Relaxed structures from a DFT study of SnCl4 adsorbed on α-cristobalite SiO2(101) with 4.9 single silanols per nm²

They can include metastable forms and reference structures, such as a clean host or a free molecule. Learned potentials proposed many of the starting structures, and made any amorphous part.

A slab (Cl4H16O64Si32Sn), relaxed in r2SCAN+rVV10 with the first 40 atoms held:
117
Lattice="12.8567 0 0 -2.0524 12.6918 0 0 0 29" pbc="T T F"
H 7.08 2.814 5
H 3.353 5.987 5
H -0.375 9.16 5
H 8.755 12.333 5
H 1.73 0.184 5.474
H 10.859 3.357 5.474
H 7.132 6.53 5.474
H 3.405 9.703 5.474
O 5.86 1.102 6.332
O 2.133 4.275 6.332
O 11.262 7.448 6.332
O 7.535 10.621 6.332
Si 6.589 2.542 6.355
Si 2.862 5.715 6.355
Si -0.866 8.888 6.355
Si 8.264 12.061 6.355
Si 2.254 0.294 6.843
O 9.267 0.518 6.773
Si 11.383 3.467 6.843
O 5.539 3.691 6.773
Si 7.656 6.64 6.843
O 1.812 6.864 6.773
Si 3.929 9.813 6.843
O 10.941 10.037 6.773
O 0 2.816 6.898
O 9.129 5.989 6.898
O 5.402 9.162 6.898
O 1.675 12.335 6.898
Si 5.232 0.017 7.345
O 2.383 1.84 7.29
Si 1.505 3.19 7.345
O 11.512 5.013 7.29
Si 10.634 6.363 7.345
O 7.785 8.186 7.29
Si 6.907 9.536 7.345
O 4.058 11.358 7.29
O 7.806 2.577 7.414
O 4.078 5.75 7.414
O 0.351 8.923 7.414
O 9.48 12.096 7.414
Si 9.107 1.718 7.853
O 10.408 2.674 7.865
Si 5.379 4.895 7.856
O 6.682 5.848 7.863
Si 1.65 8.066 7.854
O 2.954 9.02 7.864
Si 10.775 11.236 7.851
O -0.775 12.188 7.865
O 5.233 0.633 8.838
O 1.528 3.82 8.829
O 10.657 7.003 8.823
O 6.957 10.189 8.814
O 10.538 10.654 9.336
O 8.92 1.147 9.355
O 5.197 4.354 9.369
O 1.455 7.506 9.357
O 9.241 5.306 10.239
O 5.498 8.484 10.173
Si 6.279 9.901 10.238
Si 4.575 0.393 10.292
O 0.104 2.134 10.253
Si 0.87 3.561 10.276
Si 10 6.738 10.268
O 1.698 11.693 10.281
O -0.156 4.762 10.615
O 8.962 7.926 10.613
O 5.234 11.09 10.566
O 3.609 1.631 10.656
Si 9.411 1.337 10.889
Si 5.678 4.557 10.905
Si 1.931 7.7 10.893
Si 11.045 10.826 10.864
O -0.347 10.176 11.025
O 10.883 0.731 11.122
O 7.149 3.944 11.138
O 3.416 7.108 11.11
O 9.501 2.893 11.299
O 5.789 6.119 11.318
Si 4.956 7.498 11.349
O 2.037 9.259 11.312
O -1.663 12.386 11.257
O 5.765 0.366 11.393
Si 12.435 1.084 11.381
O 2.03 3.594 11.402
Si 8.7 4.291 11.389
O 11.167 6.77 11.387
O 7.417 9.922 11.381
Si 1.165 10.62 11.38
Si 5.048 12.222 11.7
O 8.364 0.516 11.822
Si 3.365 2.768 11.788
Si -0.379 5.896 11.752
O 0.902 6.882 11.835
Si 8.733 9.055 11.756
O 10.006 10.049 11.831
O 4.632 3.77 11.851
O -0.202 1.751 12.849
O 8.926 4.993 12.842
O 5.153 8.3 12.765
O 1.301 11.335 12.825
H 4.883 10.396 13.012
O 4.844 11.367 13.113
H 0.681 1.661 13.23
O 3.022 2.112 13.231
H 9.822 4.936 13.201
O -0.743 5.198 13.176
H 6.026 8.226 13.177
O 8.369 8.345 13.172
H 8.728 7.467 13.343
H -0.307 4.37 13.4
H 3.672 1.532 13.641
H 1.697 10.858 13.565
Cl 6.2 1.271 14.517
Cl 3.118 10.194 15.313
Cl 6.918 11.15 15.323
Sn 4.731 11.889 15.412
Cl 4.543 12.426 17.668

A slab (Cl4H16O64Si32Sn), relaxed in r2SCAN+rVV10 with the first 40 atoms held:
117
Lattice="12.8567 0 0 -2.0524 12.6918 0 0 0 29" pbc="T T F"
H 7.08 2.814 5
H 3.353 5.987 5
H -0.375 9.16 5
H 8.755 12.333 5
H 1.73 0.184 5.474
H 10.859 3.357 5.474
H 7.132 6.53 5.474
H 3.405 9.703 5.474
O 5.86 1.102 6.332
O 2.133 4.275 6.332
O 11.262 7.448 6.332
O 7.535 10.621 6.332
Si 6.589 2.542 6.355
Si 2.862 5.715 6.355
Si -0.866 8.888 6.355
Si 8.264 12.061 6.355
Si 2.254 0.294 6.843
O 9.267 0.518 6.773
Si 11.383 3.467 6.843
O 5.539 3.691 6.773
Si 7.656 6.64 6.843
O 1.812 6.864 6.773
Si 3.929 9.813 6.843
O 10.941 10.037 6.773
O 0 2.816 6.898
O 9.129 5.989 6.898
O 5.402 9.162 6.898
O 1.675 12.335 6.898
Si 5.232 0.017 7.345
O 2.383 1.84 7.29
Si 1.505 3.19 7.345
O 11.512 5.013 7.29
Si 10.634 6.363 7.345
O 7.785 8.186 7.29
Si 6.907 9.536 7.345
O 4.058 11.358 7.29
O 7.806 2.577 7.414
O 4.078 5.75 7.414
O 0.351 8.923 7.414
O 9.48 12.096 7.414
Si 5.378 4.89 7.85
Si 9.106 1.72 7.853
O 10.407 2.676 7.863
O 6.677 5.851 7.863
Si 1.653 8.064 7.853
O 2.952 9.023 7.863
Si 10.779 11.237 7.854
O -0.775 12.192 7.863
O 5.242 0.663 8.822
O 1.512 3.836 8.823
O 10.661 7.012 8.818
O 6.898 10.188 8.822
O 5.194 4.296 9.34
O 1.496 7.471 9.349
O 8.923 1.154 9.356
O 10.578 10.663 9.352
O 9.148 5.393 10.227
Si 9.958 6.795 10.246
Si 4.553 0.46 10.263
O 0.045 2.205 10.263
Si 0.832 3.621 10.267
O 5.414 8.598 10.289
Si 6.226 10.005 10.272
O 1.686 11.753 10.257
O 8.954 8.026 10.539
O 3.557 1.693 10.575
O -0.177 4.842 10.586
O 5.238 11.23 10.613
Si 9.385 1.402 10.891
Si 5.654 4.545 10.873
Si 1.921 7.732 10.893
Si 11.045 10.887 10.889
O -0.343 10.278 11.141
O 10.846 0.784 11.169
O 9.509 2.975 11.23
O 7.12 3.949 11.163
O 5.77 6.131 11.165
O 3.387 7.13 11.227
O 2.041 9.311 11.188
O -1.698 12.456 11.244
O 5.707 0.483 11.395
Si 12.398 1.15 11.396
O 1.991 3.656 11.396
Si 8.668 4.343 11.374
O 11.102 6.81 11.389
Si 4.942 7.49 11.367
O 7.4 10.001 11.385
Si 1.201 10.675 11.374
Si 3.319 2.798 11.739
Si -0.421 5.961 11.737
Si 8.715 9.118 11.712
O 8.315 0.653 11.845
O 4.586 3.801 11.83
O 0.839 6.97 11.82
O 9.989 10.103 11.839
Si 4.992 12.347 11.77
O 8.909 5.032 12.831
O -0.212 1.806 12.863
O 5.307 8.105 12.865
O 1.43 11.312 12.851
H 6.269 8.248 12.99
O 8.304 8.342 13.087
H 0.693 1.76 13.2
O 2.969 2.074 13.153
H 9.809 4.975 13.181
O -0.773 5.248 13.156
O 4.632 11.67 13.196
H 8.682 7.473 13.264
H 2.299 11.174 13.25
H 3.455 1.28 13.398
H -0.305 4.443 13.397
H 5.263 11.134 13.691
Cl 2.554 8.334 14.356
Cl 5.544 5.724 14.779
Sn 4.622 7.796 15.23
Cl 6.088 9.61 15.373
Cl 4.094 7.547 17.479

A slab (Cl4H16O64Si32Sn), relaxed in r2SCAN+rVV10 with the first 40 atoms held:
117
Lattice="12.8567 0 0 -2.0524 12.6918 0 0 0 29" pbc="T T F"
H 7.08 2.814 5
H 3.353 5.987 5
H -0.375 9.16 5
H 8.755 12.333 5
H 1.73 0.184 5.474
H 10.859 3.357 5.474
H 7.132 6.53 5.474
H 3.405 9.703 5.474
O 5.86 1.102 6.332
O 2.133 4.275 6.332
O 11.262 7.448 6.332
O 7.535 10.621 6.332
Si 6.589 2.542 6.355
Si 2.862 5.715 6.355
Si -0.866 8.888 6.355
Si 8.264 12.061 6.355
Si 2.254 0.294 6.843
O 9.267 0.518 6.773
Si 11.383 3.467 6.843
O 5.539 3.691 6.773
Si 7.656 6.64 6.843
O 1.812 6.864 6.773
Si 3.929 9.813 6.843
O 10.941 10.037 6.773
O 0 2.816 6.898
O 9.129 5.989 6.898
O 5.402 9.162 6.898
O 1.675 12.335 6.898
Si 5.232 0.017 7.345
O 2.383 1.84 7.29
Si 1.505 3.19 7.345
O 11.512 5.013 7.29
Si 10.634 6.363 7.345
O 7.785 8.186 7.29
Si 6.907 9.536 7.345
O 4.058 11.358 7.29
O 7.806 2.577 7.414
O 4.078 5.75 7.414
O 0.351 8.923 7.414
O 9.48 12.096 7.414
Si 5.378 4.89 7.85
Si 9.106 1.72 7.853
O 10.407 2.676 7.863
O 6.677 5.851 7.863
Si 1.653 8.064 7.853
O 2.952 9.023 7.863
Si 10.779 11.237 7.854
O -0.775 12.192 7.863
O 5.242 0.662 8.822
O 1.513 3.836 8.823
O 10.662 7.012 8.818
O 6.898 10.188 8.822
O 5.194 4.295 9.34
O 1.496 7.472 9.35
O 8.924 1.154 9.356
O 10.577 10.664 9.352
O 9.148 5.393 10.227
Si 9.959 6.795 10.246
Si 4.553 0.459 10.263
O 0.046 2.204 10.262
Si 0.833 3.62 10.266
O 5.414 8.598 10.288
Si 6.226 10.005 10.272
O 1.686 11.752 10.257
O 8.955 8.025 10.538
O 3.557 1.692 10.575
O -0.177 4.84 10.586
O 5.239 11.229 10.614
Si 9.385 1.402 10.891
Si 5.654 4.545 10.873
Si 1.92 7.732 10.893
Si 11.044 10.887 10.889
O -0.344 10.277 11.139
O 10.846 0.784 11.169
O 9.51 2.976 11.23
O 7.121 3.949 11.163
O 5.769 6.13 11.165
O 3.387 7.13 11.227
O 2.041 9.31 11.191
O -1.698 12.455 11.246
O 5.707 0.482 11.396
Si 12.399 1.15 11.396
O 1.992 3.655 11.396
Si 8.668 4.344 11.374
O 11.102 6.809 11.389
Si 4.942 7.49 11.366
O 7.399 9.999 11.385
Si 1.2 10.675 11.374
Si 3.32 2.797 11.739
Si -0.421 5.959 11.737
Si 8.716 9.117 11.712
O 8.315 0.654 11.845
O 4.586 3.8 11.83
O 0.839 6.969 11.82
O 9.989 10.103 11.84
Si 4.992 12.347 11.771
O 8.909 5.033 12.83
O -0.212 1.807 12.863
O 5.308 8.105 12.865
O 1.427 11.313 12.85
H 6.27 8.248 12.989
O 8.305 8.34 13.087
H 0.694 1.761 13.199
O 2.97 2.073 13.153
H 9.809 4.976 13.18
O -0.772 5.246 13.156
O 4.635 11.67 13.197
H 8.68 7.469 13.262
H 2.293 11.17 13.254
H 3.453 1.277 13.396
H -0.31 4.436 13.392
H 5.267 11.134 13.691
Cl 2.557 8.329 14.359
Cl 5.555 5.724 14.775
Sn 4.627 7.793 15.23
Cl 6.091 9.608 15.374
Cl 4.103 7.538 17.479

A slab (Cl4H16O64Si32Sn), relaxed in r2SCAN+rVV10 with the first 40 atoms held:
117
Lattice="12.8567 0 0 -2.0524 12.6918 0 0 0 29" pbc="T T F"
H 7.08 2.814 5
H 3.353 5.987 5
H -0.375 9.16 5
H 8.755 12.333 5
H 1.73 0.184 5.474
H 10.859 3.357 5.474
H 7.132 6.53 5.474
H 3.405 9.703 5.474
O 5.86 1.102 6.332
O 2.133 4.275 6.332
O 11.262 7.448 6.332
O 7.535 10.621 6.332
Si 6.589 2.542 6.355
Si 2.862 5.715 6.355
Si -0.866 8.888 6.355
Si 8.264 12.061 6.355
Si 2.254 0.294 6.843
O 9.267 0.518 6.773
Si 11.383 3.467 6.843
O 5.539 3.691 6.773
Si 7.656 6.64 6.843
O 1.812 6.864 6.773
Si 3.929 9.813 6.843
O 10.941 10.037 6.773
O 0 2.816 6.898
O 9.129 5.989 6.898
O 5.402 9.162 6.898
O 1.675 12.335 6.898
Si 5.232 0.017 7.345
O 2.383 1.84 7.29
Si 1.505 3.19 7.345
O 11.512 5.013 7.29
Si 10.634 6.363 7.345
O 7.785 8.186 7.29
Si 6.907 9.536 7.345
O 4.058 11.358 7.29
O 7.806 2.577 7.414
O 4.078 5.75 7.414
O 0.351 8.923 7.414
O 9.48 12.096 7.414
Si 10.78 11.236 7.85
Si 9.108 1.718 7.853
O 10.407 2.677 7.863
Si 5.377 4.891 7.854
O 6.679 5.846 7.863
Si 1.651 8.066 7.853
O 2.953 9.022 7.862
O -0.778 12.197 7.863
O 5.26 0.666 8.818
O 1.497 3.843 8.822
O 10.643 7.009 8.822
O 6.915 10.182 8.823
O 8.95 1.125 9.35
O 10.597 10.642 9.34
O 5.176 4.318 9.352
O 1.468 7.501 9.356
Si 4.558 0.447 10.247
O 1.697 11.737 10.227
O 0.015 2.251 10.287
Si 0.825 3.659 10.271
O 9.144 5.404 10.258
Si 9.956 6.805 10.264
O 5.451 8.548 10.262
Si 6.235 9.965 10.267
O 3.553 1.677 10.54
O -0.164 4.882 10.614
O 8.959 8.037 10.577
O 5.224 11.184 10.588
Si 9.376 1.385 10.893
Si 5.644 4.54 10.89
Si 1.931 7.746 10.891
Si 11.057 10.89 10.873
O 7.112 3.93 11.139
O 10.843 0.783 11.224
O 9.497 2.962 11.193
O 5.757 6.108 11.248
O 3.393 7.128 11.166
O 2.056 9.319 11.233
O -0.333 10.294 11.162
O -1.683 12.476 11.166
O 5.702 0.463 11.389
Si 12.398 1.144 11.365
O 1.999 3.654 11.384
Si 8.656 4.327 11.375
O 11.111 6.83 11.394
Si 4.945 7.494 11.395
O 7.395 10.001 11.396
Si 1.215 10.688 11.374
Si 3.314 2.77 11.712
Si 8.722 9.143 11.74
Si 4.982 12.304 11.737
O 8.296 0.621 11.82
O 4.589 3.754 11.84
Si -0.409 6.001 11.771
O 0.862 6.997 11.845
O 9.99 10.145 11.83
O 1.455 11.378 12.83
O -0.093 1.761 12.863
O 8.883 4.964 12.852
O 5.189 8.152 12.863
H 0.869 1.905 12.985
O 2.901 1.996 13.088
O -0.772 5.325 13.197
H 6.093 8.105 13.201
O 8.372 8.421 13.155
H 2.354 11.321 13.181
O 4.63 11.593 13.157
H 3.275 1.125 13.265
H 9.752 4.828 13.252
H 8.858 7.629 13.401
H 5.096 10.786 13.397
H -0.142 4.787 13.692
Cl 10.016 1.952 14.362
Cl -1.857 12.079 14.775
Sn 12.094 1.442 15.231
Cl 0.681 3.273 15.372
Cl 11.576 1.181 17.48
